Relaxed structures: Sb(0001) on V-ended V2AlC(0001) (211 MAX structure)

The metal film is strained to fit the substrate, and the learned potential PET-MAD placed it. DFT then relaxed the substrate's upper half and the film's two nearest planes, with the rest of the film rigid.

The substrate's slab alone (32 Al, 32 C and 64 V atoms), relaxed in r2SCAN+rVV10:
128
Lattice="11.5199 0 0 -5.76 9.9765 0 0 0 33.411" pbc="T T F"
Al 0.001 1.662 5.5
Al 2.881 1.662 5.5
Al 5.761 1.662 5.5
Al 8.641 1.662 5.5
Al -1.439 4.156 5.5
Al 1.441 4.156 5.5
Al 4.321 4.156 5.5
Al 7.201 4.156 5.5
Al -2.879 6.65 5.5
Al 0.001 6.65 5.5
Al 2.881 6.65 5.5
Al 5.761 6.65 5.5
Al -4.319 9.144 5.5
Al -1.439 9.144 5.5
Al 1.441 9.144 5.5
Al 4.321 9.144 5.5
V 1.44 0.832 7.651
V 4.32 0.832 7.651
V 7.199 0.832 7.651
V 10.08 0.832 7.651
V 0 3.326 7.651
V 2.88 3.326 7.651
V 5.76 3.326 7.651
V 8.639 3.326 7.651
V -1.44 5.82 7.651
V 1.44 5.82 7.651
V 4.32 5.82 7.651
V 7.2 5.82 7.651
V -2.88 8.314 7.651
V 0 8.314 7.651
V 2.88 8.314 7.651
V 5.76 8.314 7.651
C 0 0 8.779
C 2.88 0 8.779
C 5.76 0 8.779
C 8.64 0 8.779
C -1.44 2.494 8.779
C 1.44 2.494 8.779
C 4.32 2.494 8.779
C 7.2 2.494 8.779
C -2.88 4.988 8.779
C 0 4.988 8.779
C 2.88 4.988 8.779
C 5.76 4.988 8.779
C -4.32 7.482 8.779
C -1.44 7.482 8.779
C 1.44 7.482 8.779
C 4.32 7.482 8.779
V 0 1.663 9.905
V 2.88 1.663 9.905
V 5.76 1.663 9.905
V 8.64 1.663 9.905
V -1.44 4.157 9.905
V 1.44 4.157 9.905
V 4.32 4.157 9.905
V 7.2 4.157 9.905
V -2.88 6.651 9.905
V 0 6.651 9.905
V 2.88 6.651 9.905
V 5.76 6.651 9.905
V -4.32 9.145 9.905
V -1.44 9.145 9.905
V 1.44 9.145 9.905
V 4.32 9.145 9.905
Al 1.44 0.831 12.056
Al 4.32 0.831 12.056
Al 7.2 0.831 12.056
Al 10.08 0.831 12.056
Al 0 3.325 12.056
Al 2.88 3.325 12.056
Al 5.76 3.325 12.056
Al 8.64 3.325 12.056
Al -1.44 5.82 12.056
Al 1.44 5.82 12.056
Al 4.32 5.82 12.056
Al 7.2 5.82 12.056
Al -2.88 8.314 12.056
Al 0 8.314 12.056
Al 2.88 8.314 12.056
Al 5.76 8.314 12.056
V -0.002 1.661 14.214
V 2.878 1.661 14.214
V 5.758 1.661 14.214
V 8.638 1.661 14.214
V -1.442 4.155 14.214
V 1.438 4.155 14.214
V 4.318 4.155 14.214
V 7.198 4.155 14.214
V -2.882 6.649 14.214
V -0.002 6.649 14.214
V 2.878 6.649 14.214
V 5.758 6.649 14.214
V -4.322 9.144 14.214
V -1.442 9.144 14.214
V 1.438 9.144 14.214
V 4.318 9.144 14.214
C 1.438 2.492 15.363
C 4.318 2.492 15.363
C 7.198 2.492 15.363
C 10.078 2.492 15.363
C -0.002 4.986 15.363
C 2.878 4.986 15.363
C 5.758 4.986 15.363
C 8.638 4.986 15.363
C -1.442 7.48 15.363
C 1.438 7.48 15.363
C 4.318 7.48 15.363
C 7.198 7.48 15.363
C -2.882 9.974 15.363
C -0.002 9.974 15.363
C 2.878 9.974 15.363
C 5.758 9.974 15.363
V 1.438 0.829 16.409
V 4.318 0.829 16.409
V 7.197 0.829 16.409
V 10.078 0.829 16.409
V -0.002 3.323 16.409
V 2.878 3.323 16.409
V 5.758 3.323 16.409
V 8.637 3.323 16.409
V -1.442 5.817 16.409
V 1.438 5.817 16.409
V 4.318 5.817 16.409
V 7.197 5.817 16.409
V -2.882 8.311 16.409
V -0.002 8.311 16.409
V 2.878 8.311 16.409
V 5.758 8.311 16.409

The strained film alone (42 Sb atoms), relaxed in r2SCAN+rVV10:
42
Lattice="11.5199 0 0 -5.76 9.9765 0 0 0 33.411" pbc="T T F"
Sb -0.067 0.556 18.647
Sb 4.047 1.982 18.647
Sb 8.161 3.407 18.647
Sb 0.755 4.832 18.647
Sb 4.87 6.257 18.647
Sb -2.536 7.683 18.647
Sb 1.578 9.108 18.647
Sb 2.401 0.082 20.147
Sb 6.516 1.507 20.147
Sb -0.89 2.932 20.147
Sb 3.224 4.357 20.147
Sb 7.338 5.782 20.147
Sb -0.067 7.208 20.147
Sb 4.047 8.633 20.147
Sb 8.982 1.03 22.438
Sb 1.576 2.455 22.438
Sb 5.691 3.88 22.438
Sb -1.715 5.305 22.438
Sb 2.399 6.731 22.438
Sb 6.513 8.156 22.438
Sb -0.892 9.581 22.438
Sb -0.069 0.555 23.948
Sb 4.045 1.98 23.948
Sb 8.159 3.405 23.948
Sb 0.754 4.83 23.948
Sb 4.868 6.255 23.948
Sb -2.538 7.681 23.948
Sb 1.576 9.106 23.948
Sb 2.399 0.079 26.219
Sb 6.514 1.505 26.219
Sb -0.892 2.93 26.219
Sb 3.222 4.355 26.219
Sb 7.336 5.78 26.219
Sb -0.069 7.206 26.219
Sb 4.045 8.631 26.219
Sb 8.982 1.03 27.73
Sb 1.576 2.455 27.73
Sb 5.691 3.88 27.73
Sb -1.715 5.305 27.73
Sb 2.399 6.731 27.73
Sb 6.513 8.156 27.73
Sb -0.892 9.581 27.73
